Relaxed surfaces of ZnGaGeN3 (C2221)

Miller indices refer to the conventional cell with roughly a = 13.3 Å, b = 4.5 Å, c = 4.5 Å. A slab's termination, or an adsorbate's site, needn't be the most stable one. Unless it was free, the lattice is the bulk crystal's, which may come from another functional.

A (310) slab (8 Ga, 8 Ge, 24 N and 8 Zn atoms), relaxed in r2SCAN:
48
Lattice="4.4953 0 0 0 9.527 0 0 0 25.2203" pbc="T T F"
N 1.046 8.776 6.871
N 1.027 2.295 7.107
N 1.192 5.452 7.082
Zn 0.21 7.105 7.16
Ge 0.2 0.71 7.284
Ga 0.18 3.936 7.329
Zn 2.22 8.633 8.54
N 3.404 0.749 8.609
Ga 2.257 2.294 8.626
N 3.253 3.932 8.607
Ge 2.219 5.499 8.6
N 3.345 6.978 8.694
N 1.108 5.52 10.147
Ge 4.465 7.004 10.212
Ga 4.469 0.662 10.274
N 1.186 2.203 10.27
Zn 4.484 3.849 10.262
N 1.009 8.554 10.257
N 3.245 0.65 11.781
Ge 2.216 2.202 11.823
Zn 2.219 5.384 11.812
N 3.437 7.005 11.772
Ga 2.214 8.526 11.795
N 3.339 3.695 11.905
N 1.091 2.23 13.315
Zn 4.466 0.541 13.409
Ge 4.464 3.723 13.398
N 0.998 5.275 13.439
Ga 4.461 6.926 13.426
N 1.189 8.447 13.449
Ga 2.221 5.263 14.947
Zn 2.236 2.076 14.958
N 3.433 3.722 14.95
N 3.257 6.898 14.963
Ge 2.217 8.448 15.009
N 3.356 0.405 15.074
N 1.098 8.474 16.526
Ge 4.467 0.426 16.62
N 1.006 1.993 16.614
Ga 0.009 3.632 16.594
N 1.156 5.176 16.611
Zn 4.468 6.819 16.68
Ga 2.428 1.989 17.891
Ge 2.448 5.215 17.936
N 3.44 0.473 18.139
N 3.274 3.63 18.113
Zn 2.458 8.347 18.06
N 3.294 6.676 18.349

A (310) slab (8 Ga, 8 Ge, 24 N and 8 Zn atoms), relaxed in r2SCAN:
48
Lattice="4.4953 0 0 0 9.527 0 0 0 25.1333" pbc="T T F"
N 3.441 0.729 6.922
N 3.199 3.905 6.913
N 3.366 6.946 7.102
Ga 2.451 2.234 7.185
Zn 2.44 8.666 7.158
Ge 2.433 5.433 7.302
Ga 4.461 0.658 8.532
Zn 4.486 3.809 8.537
N 1.064 5.499 8.52
N 1.166 2.201 8.638
Ge 4.489 7.029 8.575
N 1.028 8.553 8.62
N 3.443 7.005 10.142
N 3.262 0.651 10.151
Ge 2.215 2.19 10.2
Zn 2.234 5.376 10.235
Ga 2.227 8.545 10.183
N 3.342 3.691 10.255
N 1.095 2.233 11.69
Zn 4.466 0.553 11.763
Ge 4.463 3.717 11.754
N 0.999 5.275 11.816
Ga 4.467 6.925 11.785
N 1.188 8.449 11.821
N 3.435 3.721 13.312
Ga 2.219 5.245 13.348
N 3.247 6.895 13.318
N 3.342 0.41 13.443
Zn 2.218 2.09 13.37
Ge 2.215 8.453 13.38
Ge 4.463 0.453 14.933
Zn 4.482 6.793 14.899
N 1.095 8.479 14.878
N 1.014 1.992 14.982
Ga 4.475 3.625 14.951
N 1.195 5.165 14.991
N 3.414 0.442 16.495
N 3.276 3.617 16.514
Ga 2.214 1.985 16.602
Ge 2.241 5.141 16.558
N 3.311 6.671 16.613
Zn 2.238 8.361 16.597
Ge 0.186 6.737 17.831
Ga 0.203 0.409 17.949
Zn 0.193 3.503 17.976
N 1.118 5.224 18.031
N 1.193 1.914 18.211
N 0.952 8.265 18.221

A (011) slab (14 Ga, 14 Ge, 42 N and 14 Zn atoms), relaxed in r2SCAN:
84
Lattice="6.4074 0 0 0 13.2452 0 0 0 23.7658" pbc="T T F"
N 4.807 6.572 6.9
N 1.517 10.982 6.864
N 4.661 2.188 7.05
N 1.633 2.127 7.107
Zn 6.339 1.283 7.216
Zn 3.159 5.7 7.22
N 1.456 6.632 7.164
N 4.758 10.991 7.185
Ge 3.168 1.287 7.335
Ge 6.295 5.755 7.307
Ga 3.086 10.147 7.262
Ga 6.393 10.088 7.279
N 6.332 4.371 8.529
Ga 1.537 3.308 8.633
Ga 4.731 3.296 8.637
Zn 4.726 7.706 8.6
N 3.044 8.796 8.648
Zn 1.5 12.098 8.579
N 3.199 13.163 8.574
Ge 1.537 7.713 8.668
N 0.016 8.787 8.721
Ge 4.74 12.118 8.66
N 3.142 4.39 8.782
N 6.244 13.202 8.759
N 1.594 6.603 10.196
N 4.686 11.018 10.185
Zn 3.097 1.084 10.3
Ge 6.309 1.064 10.278
N 1.393 2.185 10.252
N 4.811 2.182 10.291
Ge 3.102 5.502 10.288
Zn 6.318 5.495 10.3
Ga 3.112 9.893 10.294
Ga 6.301 9.926 10.308
N 4.621 6.59 10.356
N 1.521 11.007 10.381
N 3.058 4.381 11.781
N 6.374 13.217 11.797
Ga 1.477 3.254 11.883
Ga 4.681 3.29 11.883
Zn 1.477 7.701 11.883
Ge 4.681 7.671 11.883
N 3.19 8.791 11.897
N 6.172 8.791 11.869
Ge 1.477 12.115 11.883
Zn 4.681 12.115 11.883
N 6.304 4.381 11.985
N 2.988 13.217 11.969
N 4.741 6.59 13.409
N 1.434 11.007 13.385
Ge 3.053 1.064 13.487
Zn 6.265 1.084 13.466
N 1.561 2.185 13.514
N 4.551 2.182 13.474
Zn 3.044 5.495 13.466
Ge 6.26 5.502 13.478
Ga 3.061 9.926 13.458
Ga 6.25 9.893 13.472
N 1.361 6.603 13.57
N 4.675 11.018 13.581
N 6.22 4.39 14.984
N 2.939 8.787 15.045
N 3.118 13.202 15.007
Ga 1.417 3.308 15.132
Ga 4.631 3.296 15.129
Ge 1.418 7.713 15.098
N 6.318 8.796 15.118
Ge 4.622 12.118 15.106
N 3.03 4.371 15.237
Zn 4.636 7.706 15.166
Zn 1.454 12.098 15.186
N 6.163 13.163 15.192
Ge 6.194 1.287 16.431
Zn 3.023 1.283 16.55
Zn 6.203 5.7 16.546
Ge 3.067 5.755 16.459
Ga 2.969 10.088 16.486
Ga 6.276 10.147 16.504
N 1.499 6.632 16.602
N 4.604 10.991 16.581
N 1.321 2.127 16.659
N 4.701 2.188 16.716
N 4.555 6.572 16.866
N 1.438 10.982 16.901

A (301) slab (14 Ga, 14 Ge, 42 N and 14 Zn atoms), relaxed in r2SCAN:
84
Lattice="4.5658 0 0 0 18.9026 0 0 0 23.5187" pbc="T T F"
N 3.494 2.426 6.939
N 3.303 14.91 6.899
N 3.478 18.053 6.89
N 3.257 11.879 6.997
Zn 2.522 0.8 7.056
Zn 2.461 3.986 7.113
N 3.417 5.683 7.065
N 3.338 8.845 7.111
Ga 2.495 16.579 7.218
Ga 2.446 7.193 7.29
Ge 2.446 13.459 7.335
Ge 2.436 10.347 7.366
Ge 4.52 2.432 8.409
N 1.059 0.918 8.55
N 0.986 4.03 8.497
Ge 4.525 5.564 8.506
N 1.023 7.136 8.533
Ga 4.545 18.209 8.453
N 1.143 10.286 8.641
Zn 4.546 15.06 8.596
Ga 4.554 8.733 8.666
Zn 4.549 11.908 8.708
N 1.212 13.45 8.697
N 1.164 16.646 8.651
N 3.473 2.399 10.048
Ga 2.262 0.879 10.065
Zn 2.261 4.012 10.062
N 3.527 5.626 10.14
N 3.345 18.146 10.086
Zn 2.26 7.177 10.206
N 3.275 15.066 10.2
Ge 2.251 16.652 10.192
N 3.458 8.845 10.283
Ga 2.268 10.37 10.328
N 3.335 11.993 10.308
Ge 2.253 13.523 10.306
Ga 4.535 2.485 11.63
N 1.172 0.973 11.729
N 1.045 4.127 11.736
Ge 4.534 5.644 11.692
Zn 4.527 18.235 11.698
N 0.988 7.216 11.759
Ge 4.534 8.788 11.827
N 1.045 10.306 11.783
N 1.172 13.459 11.79
Zn 4.527 15.099 11.821
N 1.232 16.667 11.759
Ga 4.535 11.947 11.889
Ge 2.253 0.91 13.213
N 3.335 2.439 13.21
Ga 2.268 4.062 13.191
N 3.458 5.587 13.236
Zn 2.26 7.255 13.313
Ge 2.251 16.683 13.327
N 3.275 18.269 13.319
N 3.527 8.806 13.379
N 3.345 15.188 13.433
Zn 2.261 10.42 13.456
N 3.473 12.033 13.471
Ga 2.262 13.553 13.454
N 1.212 0.983 14.822
Zn 4.549 2.524 14.811
N 1.143 4.147 14.878
Ga 4.554 5.699 14.853
N 1.164 16.689 14.867
Zn 4.546 18.274 14.923
N 1.023 7.296 14.986
Ge 4.525 8.869 15.012
N 0.986 10.403 15.021
N 1.059 13.514 14.969
Ge 4.52 12 15.11
Ga 4.545 15.126 15.066
Ge 2.446 0.973 16.183
Ge 2.436 4.085 16.152
Ga 2.446 7.239 16.229
Ga 2.495 16.756 16.3
N 3.338 5.588 16.407
Zn 2.461 10.446 16.406
N 3.257 2.553 16.522
N 3.417 8.749 16.454
Zn 2.522 13.632 16.463
N 3.494 12.007 16.58
N 3.478 15.282 16.629
N 3.303 18.425 16.62

A (110) slab (6 Ga, 6 Ge, 18 N and 6 Zn atoms), relaxed in r2SCAN:
36
Lattice="4.4953 0 0 0 7.005 0 0 0 27.6123" pbc="T T F"
Zn 0.028 5.056 7.423
N 1.284 3.734 7.691
N 3.313 5.926 8.509
Ga 0.206 2.493 8.653
Ge 2.243 4.532 9.111
N 1.006 0.944 9.209
N 3.255 3.083 9.771
Ge 4.464 6.59 9.839
N 1.105 5.202 10.447
Ga 2.246 1.588 10.539
N 3.433 0.232 11.251
Zn 4.49 3.747 11.307
Zn 2.22 5.818 12.015
N 1.206 2.296 12.052
Ga 4.483 0.919 12.73
N 3.355 4.36 12.846
Ge 2.23 2.991 13.443
N 1.015 6.469 13.509
N 3.262 1.589 14.103
Ge 4.477 5.067 14.169
N 1.107 3.698 14.766
Ga 2.236 0.134 14.882
Zn 4.468 2.24 15.597
N 3.453 5.762 15.561
Zn 2.242 4.311 16.305
N 1.186 0.821 16.361
Ga 4.494 6.471 17.073
N 3.352 2.856 17.165
Ge 2.216 1.469 17.773
N 1.007 4.975 17.842
N 3.254 0.109 18.403
Ge 4.491 3.526 18.502
Ga 2.453 5.565 18.96
N 1.065 2.132 19.103
N 3.532 4.324 19.921
Zn 2.275 3.002 20.19
